Relaxed crystal structures

YSb24As7S48 (Cm), no spin, relaxed in r2SCAN+D4:
{"group": "Cm", "cell": {"a": 22.188, "b": 15.249, "c": 15.92, "beta": 133.66}, "sites": [["Y", "2a", -0.0037, 0, -0.0057], ["Sb", "2a", 0.0849, 0, 0.3521], ["Sb", "2a", 0.101, 0, 0.8492], ["Sb", "2a", 0.5497, 0, 0.3387], ["Sb", "2a", 0.6013, 0, 0.8484], ["Sb", "4b", 0.0619, 0.2524, 0.3435], ["Sb", "4b", 0.1027, 0.2552, 0.845], ["Sb", "4b", 0.2042, 0.121, 0.1433], ["Sb", "4b", 0.2146, 0.3745, 0.1376], ["Sb", "4b", 0.2457, 0.3725, 0.6486], ["Sb", "4b", 0.2484, 0.1232, 0.637], ["Sb", "4b", 0.3058, 0.1202, 0.9587], ["Sb", "4b", 0.313, 0.3664, 0.9734], ["Sb", "4b", 0.4698, 0.1248, 0.4841], ["Sb", "4b", 0.4752, 0.3736, 0.4584], ["As", "2a", 0.3519, 0, 0.5446], ["As", "2a", 0.5228, 0, 0.0446], ["As", "2a", 0.8493, 0, 0.565], ["As", "4b", 0.0178, 0.2597, 0.0424], ["As", "4b", 0.3273, 0.2761, 0.5374], ["S", "2a", 0.1209, 0, 0.5368], ["S", "2a", 0.1577, 0, 0.2018], ["S", "2a", 0.2384, 0, 0.0483], ["S", "2a", 0.3164, 0, 0.8619], ["S", "2a", 0.3595, 0, 0.6974], ["S", "2a", 0.3703, 0, 0.3703], ["S", "2a", 0.6295, 0, 0.551], ["S", "2a", 0.6645, 0, 0.1982], ["S", "2a", 0.7472, 0, 0.0445], ["S", "2a", 0.8285, 0, 0.8881], ["S", "2a", 0.8656, 0, 0.7243], ["S", "2a", 0.8746, 0, 0.365], ["S", "4b", 0.0017, 0.3841, 0.1184], ["S", "4b", 0.0626, 0.124, 0.9475], ["S", "4b", 0.0733, 0.3769, 0.9425], ["S", "4b", 0.125, 0.2527, 0.5468], ["S", "4b", 0.1495, 0.1205, 0.7886], ["S", "4b", 0.1561, 0.3725, 0.7925], ["S", "4b", 0.1593, 0.2566, 0.1991], ["S", "4b", 0.1954, 0.1251, 0.4401], ["S", "4b", 0.2174, 0.3741, 0.4673], ["S", "4b", 0.242, 0.2463, 0.042], ["S", "4b", 0.3157, 0.2442, 0.8673], ["S", "4b", 0.3587, 0.2481, 0.7033], ["S", "4b", 0.3711, 0.2499, 0.3724], ["S", "4b", 0.4343, 0.3796, 0.6206], ["S", "4b", 0.4415, 0.1167, 0.6204], ["S", "4b", 0.4577, 0.1223, 0.2933], ["S", "4b", 0.4621, 0.368, 0.2888], ["S", "4b", 0.4948, 0.3551, 0.1072]]}

AlSb24As7S48 (Cm), relaxed in r2SCAN+D4:
{"group": "Cm", "cell": {"a": 22.308, "b": 15.185, "c": 15.952, "beta": 133.31}, "sites": [["Al", "2a", 0, 0, 0], ["Sb", "2a", 0.008, 0, 0.2678], ["Sb", "2a", 0.0599, 0, 0.7667], ["Sb", "2a", 0.5153, 0, 0.2724], ["Sb", "2a", 0.5328, 0, 0.7767], ["Sb", "4b", 0.0122, 0.2583, 0.2672], ["Sb", "4b", 0.0497, 0.2443, 0.7652], ["Sb", "4b", 0.1517, 0.3734, 0.057], ["Sb", "4b", 0.1684, 0.123, 0.0811], ["Sb", "4b", 0.1893, 0.376, 0.5593], ["Sb", "4b", 0.2, 0.1273, 0.5673], ["Sb", "4b", 0.2467, 0.373, 0.8802], ["Sb", "4b", 0.2849, 0.1241, 0.9108], ["Sb", "4b", 0.4164, 0.3787, 0.3796], ["Sb", "4b", 0.4247, 0.132, 0.4048], ["As", "2a", 0.2529, 0, 0.4399], ["As", "2a", 0.4616, 0, 0.9678], ["As", "2a", 0.7903, 0, 0.4669], ["As", "4b", 0.2972, 0.2599, 0.4699], ["As", "4b", 0.4725, 0.2795, 0.9583], ["S", "2a", 0.0752, 0, 0.4707], ["S", "2a", 0.1344, 0, 0.1632], ["S", "2a", 0.188, 0, 0.9787], ["S", "2a", 0.2698, 0, 0.7942], ["S", "2a", 0.31, 0, 0.6232], ["S", "2a", 0.3326, 0, 0.3106], ["S", "2a", 0.5668, 0, 0.4691], ["S", "2a", 0.6015, 0, 0.1196], ["S", "2a", 0.6791, 0, 0.957], ["S", "2a", 0.7468, 0, 0.7798], ["S", "2a", 0.7976, 0, 0.6182], ["S", "2a", 0.8121, 0, 0.2845], ["S", "4b", 0.0109, 0.3746, 0.8634], ["S", "4b", 0.0152, 0.1097, 0.9012], ["S", "4b", 0.0741, 0.2402, 0.467], ["S", "4b", 0.0938, 0.3643, 0.7118], ["S", "4b", 0.105, 0.1208, 0.7175], ["S", "4b", 0.1055, 0.2506, 0.1237], ["S", "4b", 0.1368, 0.3761, 0.364], ["S", "4b", 0.1621, 0.1176, 0.3801], ["S", "4b", 0.1844, 0.2453, 0.9696], ["S", "4b", 0.2684, 0.249, 0.7961], ["S", "4b", 0.3045, 0.2572, 0.6216], ["S", "4b", 0.3174, 0.2527, 0.2881], ["S", "4b", 0.3845, 0.3867, 0.5433], ["S", "4b", 0.392, 0.1549, 0.5445], ["S", "4b", 0.4062, 0.3788, 0.2113], ["S", "4b", 0.4114, 0.1308, 0.2225], ["S", "4b", 0.4432, 0.3872, 0.0237], ["S", "4b", 0.4442, 0.1181, 0.0407]]}
